Relaxed structures: I41/amd Zr9S2(001) on Fm-3m CoSi2(111)

2 cells of Zr9S2(001) on 15 of CoSi2(111), with [1-10] along [3-41]; the film is strained by −0.3% and −4.1% in the plane and +1.9% along its normal. The learned potential PET-MAD placed the film on the substrate, for up to three pairs of terminations. DFT then relaxed up to 6 Å on each side of the interface, with the rest of the substrate held and the rest of the film rigid, and the same atoms of each slab alone.

The interface (60 Co, 24 S, 120 Si and 108 Zr atoms), relaxed in r2SCAN+rVV10:
312
Lattice="-3.7533 13.0017 0 -13.1365 -3.2504 0 0 0 38.4" pbc="T T F"
Si -13.142 -1.082 6.609
Si -9.389 -1.083 6.609
Si -5.635 -1.083 6.609
Si -11.265 2.168 6.609
Si -7.512 2.168 6.609
Si -3.759 2.168 6.609
Si -13.142 5.418 6.609
Si -9.389 5.418 6.609
Si -5.635 5.418 6.609
Si -1.882 5.418 6.609
Si -15.019 8.669 6.609
Si -11.265 8.669 6.609
Si -7.512 8.669 6.609
Si -3.759 8.669 6.609
Si -5.635 11.919 6.609
Co -11.264 -0.002 7.226
Co -7.511 -0.002 7.226
Co -3.757 -0.002 7.226
Co -0.004 -0.002 7.226
Co -13.141 3.248 7.226
Co -9.387 3.248 7.226
Co -5.634 3.248 7.226
Co -1.881 3.248 7.226
Co -15.017 6.499 7.226
Co -11.264 6.499 7.226
Co -7.511 6.499 7.226
Co -3.757 6.499 7.226
Co -13.141 9.749 7.226
Co -9.387 9.749 7.226
Co -5.634 9.749 7.226
Si -11.264 -2.167 8.002
Si -13.14 1.083 8.002
Si -9.387 1.083 8.002
Si -5.634 1.083 8.002
Si -1.881 1.083 8.002
Si -15.017 4.333 8.002
Si -11.264 4.333 8.002
Si -7.51 4.333 8.002
Si -3.757 4.333 8.002
Si -13.14 7.584 8.002
Si -9.387 7.584 8.002
Si -5.634 7.584 8.002
Si -11.264 10.834 8.002
Si -7.51 10.834 8.002
Si -3.757 10.834 8.002
Si -11.263 0.002 9.526
Si -7.509 0.002 9.526
Si -3.756 0.001 9.526
Si -0.003 0.002 9.526
Si -13.139 3.252 9.526
Si -9.386 3.252 9.526
Si -5.633 3.252 9.526
Si -1.88 3.252 9.526
Si -15.016 6.502 9.526
Si -11.263 6.502 9.526
Si -7.509 6.502 9.526
Si -3.756 6.502 9.526
Si -13.139 9.753 9.526
Si -9.386 9.753 9.526
Si -5.633 9.753 9.526
Co -11.266 -2.167 10.299
Co -13.143 1.084 10.299
Co -9.39 1.084 10.299
Co -5.637 1.084 10.299
Co -1.883 1.084 10.299
Co -15.02 4.334 10.299
Co -11.266 4.334 10.299
Co -7.513 4.334 10.299
Co -3.76 4.334 10.299
Co -13.143 7.585 10.299
Co -9.39 7.585 10.299
Co -5.637 7.585 10.299
Co -11.266 10.835 10.299
Co -7.513 10.835 10.299
Co -3.76 10.835 10.299
Si -13.14 -1.083 11.066
Si -9.387 -1.083 11.066
Si -5.633 -1.083 11.066
Si -11.263 2.168 11.066
Si -7.51 2.168 11.066
Si -3.757 2.168 11.066
Si -13.14 5.418 11.066
Si -9.387 5.418 11.066
Si -5.633 5.418 11.066
Si -1.88 5.418 11.066
Si -15.017 8.669 11.066
Si -11.263 8.669 11.066
Si -7.51 8.669 11.066
Si -3.757 8.669 11.066
Si -5.633 11.919 11.066
Si -11.293 -2.15 12.593
Si -13.161 1.096 12.591
Si -9.368 1.093 12.592
Si -5.62 1.09 12.601
Si -1.902 1.096 12.591
Si -15.015 4.319 12.601
Si -11.233 4.338 12.598
Si -7.494 4.354 12.601
Si -3.785 4.35 12.605
Si -13.129 7.594 12.591
Si -9.378 7.579 12.605
Si -5.642 7.561 12.601
Si -11.266 10.821 12.591
Si -7.498 10.807 12.598
Si -3.755 10.814 12.592
Co -9.401 -1.09 13.331
Co -5.628 -1.113 13.335
Co -11.255 2.16 13.341
Co -13.111 5.427 13.335
Co -15.018 8.683 13.331
Co -5.623 11.914 13.341
Co -13.187 -1.056 13.373
Co -7.484 2.191 13.367
Co -3.761 2.203 13.403
Co -9.36 5.428 13.389
Co -5.646 5.425 13.45
Co -1.914 5.403 13.403
Co -7.506 8.639 13.389
Co -3.764 8.634 13.367
Co -11.259 8.665 13.375
Si -13.134 -3.233 14.095
Si -11.275 -0.014 14.095
Si -7.516 -0.001 14.053
Si -3.761 0.013 14.065
Si -13.153 3.248 14.065
Si -9.374 3.263 14.124
Si -15.018 6.506 14.053
Si -13.136 9.749 14.114
Si -5.638 9.734 14.124
Si -5.627 3.278 14.218
Si -1.906 3.265 14.213
Si -11.23 6.504 14.155
Si -7.503 6.497 14.244
Si -3.777 6.482 14.218
Si -9.373 9.721 14.155
Si -13.153 -1.076 15.612
Si -9.435 -1.135 15.57
Si -5.647 -1.119 15.556
Si -11.266 2.16 15.554
Si -7.496 2.211 15.604
Si -13.116 5.447 15.556
Si -11.224 8.644 15.631
Si -3.787 8.633 15.604
Si -14.997 8.734 15.57
Si -5.629 11.924 15.553
Si -3.77 2.242 15.679
Si -9.346 5.44 15.667
Si -1.952 5.391 15.679
Si -7.509 8.62 15.667
Si -5.633 5.416 15.779
Co -7.528 -0.036 16.33
Co -3.759 -0.008 16.35
Co -13.134 3.256 16.35
Co -14.995 6.534 16.33
Co -13.118 -3.2 16.433
Co -11.296 -0.045 16.433
Co -9.359 3.258 16.457
Co -11.211 6.52 16.52
Co -9.378 9.696 16.519
Co -5.626 9.722 16.457
Co -13.156 9.76 16.455
Co -5.631 3.234 16.619
Co -3.741 6.506 16.619
Co -1.937 3.283 16.712
Co -7.57 6.535 16.673
Si -9.445 1.027 16.82
Si -3.737 10.914 16.821
Si -5.686 1.02 16.913
Si -13.13 1.066 16.932
Si -1.86 1.083 16.932
Si -11.308 4.313 16.872
Si -14.989 4.41 16.913
Si -13.142 7.571 16.943
Si -11.253 10.843 16.942
Si -7.515 10.883 16.872
Si -11.236 -2.183 17.225
Si -7.476 4.382 17.317
Si -5.658 7.531 17.316
Si -9.383 7.582 17.525
Si -3.778 4.346 17.551
Zr -7.734 1.895 18.473
Zr -11.237 2.136 18.517
Zr -3.635 8.997 18.473
Zr -5.595 11.911 18.515
Zr -5.662 -1.126 18.634
Zr -9.157 -0.956 18.649
Zr -13.118 5.461 18.635
Zr -11.565 8.842 18.613
Zr -3.833 1.543 18.685
Zr -14.515 2.543 18.685
Zr -15.012 8.405 18.652
Zr -13.141 -1.082 18.763
Zr -9.782 5.045 18.792
Zr -7.383 9.195 18.793
Zr -5.739 3.792 19.548
Zr -4.28 6.323 19.546
Zr -7.282 6.368 19.697
Zr -2.535 3.63 20.113
Zr -9.712 7.775 20.304
S -1.937 0.95 20.407
S -13.053 1.203 20.413
Zr -10.984 -2.325 20.663
Zr -8.72 3.136 21.044
Zr -5.203 9.239 21.046
Zr -6.844 0.564 21.135
Zr -10.435 0.701 21.113
Zr -15.174 5.649 21.136
Zr -3.952 11.948 21.109
Zr -11.958 3.62 21.188
Zr -7.241 11.797 21.185
S -8.69 -1.298 21.494
S -9.959 5.374 21.526
S -14.481 8.176 21.496
S -7.76 9.19 21.529
Zr -12.292 6.617 21.654
Zr -10 10.589 21.661
S -6.159 3.023 21.805
S -3.829 7.077 21.804
Zr -3.859 1.723 22.033
Zr -14.689 2.49 22.03
Zr -13.751 -0.731 22.358
Zr -4.362 4.686 22.667
Zr -12.596 9.439 22.785
Zr -9.525 7.664 23.001
Zr -7.607 4.933 23.101
Zr -6.208 7.379 23.1
Zr -10.765 -0.76 23.41
Zr -15.972 9.694 23.412
Zr -9.216 2.071 23.877
Zr -4.524 10.197 23.877
Zr -7.953 -0.589 24.09
Zr -2.032 -0.146 24.089
Zr -12.174 1.849 24.09
Zr -6.257 2.29 24.09
Zr -10.477 4.73 24.089
Zr -14.702 7.166 24.09
Zr -3.261 7.537 24.09
Zr -7.482 9.975 24.09
Zr -4.994 -0.366 24.303
Zr -13.438 4.51 24.303
Zr -3.347 2.468 25.105
Zr -1.953 4.923 25.107
Zr -11.792 7.343 25.105
Zr -10.398 9.799 25.107
Zr -13.01 -1.158 25.405
Zr -5.422 5.296 25.405
Zr -8.318 6.968 25.405
Zr -13.867 10.171 25.405
Zr -10.255 0.295 26.214
Zr -8.174 3.847 26.218
Zr -5.564 8.421 26.214
Zr -3.482 11.973 26.218
S -8.209 -1.468 26.534
S -1.781 0.733 26.534
S -12.787 1.187 26.533
S -5.646 2.951 26.533
S -10.226 5.609 26.534
S -3.517 6.658 26.534
S -14.091 7.827 26.533
S -8.095 9.313 26.533
Zr -7.351 0.979 26.896
Zr -11.083 3.163 26.894
Zr -2.66 9.105 26.896
Zr -6.391 11.289 26.894
Zr -4.185 1.03 27.644
Zr -14.249 3.111 27.644
Zr -12.63 5.905 27.644
Zr -9.557 11.237 27.644
Zr -1.432 2.997 27.99
Zr -3.864 4.399 27.989
Zr -9.877 7.873 27.99
Zr -12.308 9.274 27.989
Zr -11.558 -1.996 29.023
Zr -8.774 -0.844 29.019
Zr -1.209 0.117 29.017
Zr -11.963 0.995 29.016
Zr -6.466 3.141 29.018
Zr -9.654 4.993 29.017
Zr -6.867 6.13 29.023
Zr -4.082 7.282 29.019
Zr -14.911 8.016 29.018
Zr -7.271 9.121 29.016
Zr -9.218 2.075 29.145
Zr -4.527 10.201 29.145
Zr -6.183 0.321 29.967
Zr -12.247 3.821 29.955
Zr -14.628 5.196 29.967
Zr -7.556 11.947 29.955
Zr -3.522 2.173 30.299
Zr -1.766 5.22 30.303
Zr -11.967 7.048 30.299
Zr -10.211 10.096 30.303
Zr -13.669 -0.776 30.947
Zr -4.766 4.918 30.946
Zr -8.977 7.35 30.947
Zr -13.21 9.793 30.946
Zr -10.631 -0.377 31.545
Zr -7.798 4.526 31.54
Zr -5.939 7.749 31.545
Zr -16.243 9.402 31.54
S -8.064 -1.169 31.607
S -1.92 0.439 31.611
S -12.596 1.446 31.608
S -5.833 2.69 31.611
S -10.365 5.314 31.611
S -3.372 6.957 31.607
S -14.278 7.566 31.611
S -7.904 9.572 31.608
Zr -8.027 1.381 31.868
Zr -10.426 2.771 31.872
Zr -3.335 9.507 31.868
Zr -5.735 10.897 31.872

The strained slab of I41/amd Zr9S2(001) alone (24 S and 108 Zr atoms), relaxed in r2SCAN+rVV10:
132
Lattice="-3.7533 13.0017 0 -13.1365 -3.2504 0 0 0 26.88" pbc="T T F"
Zr -7.661 1.192 6.676
Zr -10.748 2.973 6.675
Zr -2.969 9.318 6.676
Zr -6.057 11.098 6.675
Zr -7.787 -1.533 7.515
Zr -4.992 -0.373 7.474
Zr -2.243 0.852 7.542
Zr -13.047 1.504 7.514
Zr -5.302 2.62 7.543
Zr -13.437 4.503 7.474
Zr -10.688 5.728 7.543
Zr -3.095 6.593 7.515
Zr -13.748 7.496 7.542
Zr -8.356 9.63 7.514
Zr -2.627 3.722 8.322
Zr -11.073 8.598 8.322
Zr -12.728 -1.319 8.639
Zr -10.035 0.645 8.597
Zr -8.383 3.505 8.595
Zr -5.697 5.455 8.64
Zr -8.037 6.807 8.639
Zr -5.344 8.771 8.598
Zr -14.142 10.33 8.64
Zr -3.691 11.631 8.594
Zr -6.944 0.76 9.604
Zr -11.479 3.378 9.604
Zr -15.39 5.636 9.604
Zr -6.787 11.504 9.604
S -8.563 -1.249 9.975
S -1.419 0.512 9.976
S -12.417 0.976 9.974
S -6.007 3.159 9.976
S -9.864 5.388 9.976
S -3.871 6.876 9.975
S -14.452 8.035 9.976
S -7.725 9.102 9.974
Zr -3.956 1.412 10.283
Zr -14.468 2.725 10.267
Zr -12.401 6.288 10.283
Zr -9.776 10.851 10.267
Zr -1.175 2.843 11.091
Zr -4.115 4.542 11.091
Zr -9.62 7.719 11.091
Zr -12.56 9.418 11.091
Zr -10.842 -0.741 11.369
Zr -7.584 4.877 11.363
Zr -6.15 7.386 11.369
Zr -16.029 9.752 11.363
Zr -9.214 2.068 12.216
Zr -4.522 10.194 12.216
Zr -7.951 -0.592 12.428
Zr -2.03 -0.148 12.427
Zr -12.172 1.846 12.428
Zr -6.255 2.287 12.428
Zr -10.475 4.727 12.427
Zr -14.7 7.163 12.428
Zr -3.259 7.534 12.428
Zr -7.48 9.972 12.428
Zr -4.991 -0.369 12.641
Zr -13.436 4.507 12.641
Zr -3.345 2.465 13.443
Zr -1.951 4.92 13.445
Zr -11.79 7.34 13.443
Zr -10.396 9.796 13.445
Zr -13.007 -1.161 13.743
Zr -5.42 5.293 13.743
Zr -8.316 6.965 13.743
Zr -13.865 10.168 13.743
Zr -10.253 0.292 14.553
Zr -8.171 3.844 14.556
Zr -5.561 8.418 14.553
Zr -3.48 11.97 14.556
S -8.207 -1.471 14.873
S -1.779 0.73 14.873
S -12.784 1.184 14.871
S -5.644 2.948 14.871
S -10.224 5.606 14.873
S -3.515 6.655 14.873
S -14.088 7.824 14.871
S -8.093 9.31 14.871
Zr -7.349 0.976 15.235
Zr -11.081 3.16 15.232
Zr -2.657 9.102 15.235
Zr -6.389 11.286 15.232
Zr -4.183 1.027 15.982
Zr -14.246 3.108 15.982
Zr -12.628 5.902 15.982
Zr -9.555 11.234 15.982
Zr -1.429 2.994 16.328
Zr -3.861 4.396 16.328
Zr -9.874 7.87 16.328
Zr -12.306 9.271 16.328
Zr -11.556 -1.998 17.361
Zr -8.771 -0.846 17.358
Zr -1.207 0.114 17.355
Zr -11.961 0.992 17.355
Zr -6.463 3.138 17.357
Zr -9.652 4.99 17.355
Zr -6.864 6.127 17.361
Zr -4.08 7.28 17.358
Zr -14.908 8.014 17.357
Zr -7.269 9.119 17.355
Zr -9.216 2.072 17.483
Zr -4.524 10.199 17.483
Zr -6.181 0.318 18.305
Zr -12.245 3.818 18.293
Zr -14.626 5.194 18.305
Zr -7.553 11.944 18.293
Zr -3.52 2.17 18.637
Zr -1.764 5.217 18.641
Zr -11.965 7.046 18.637
Zr -10.209 10.093 18.641
Zr -13.666 -0.779 19.285
Zr -4.763 4.915 19.284
Zr -8.975 7.347 19.285
Zr -13.208 9.79 19.284
S -8.062 -1.172 19.945
Zr -10.628 -0.38 19.884
S -1.918 0.436 19.949
S -12.593 1.443 19.947
S -5.831 2.687 19.949
Zr -7.796 4.524 19.878
S -10.363 5.311 19.949
S -3.37 6.954 19.945
S -14.276 7.563 19.949
Zr -5.937 7.746 19.884
Zr -16.241 9.399 19.878
S -7.902 9.569 19.947
Zr -8.024 1.378 20.206
Zr -10.424 2.768 20.21
Zr -3.333 9.504 20.206
Zr -5.732 10.894 20.21
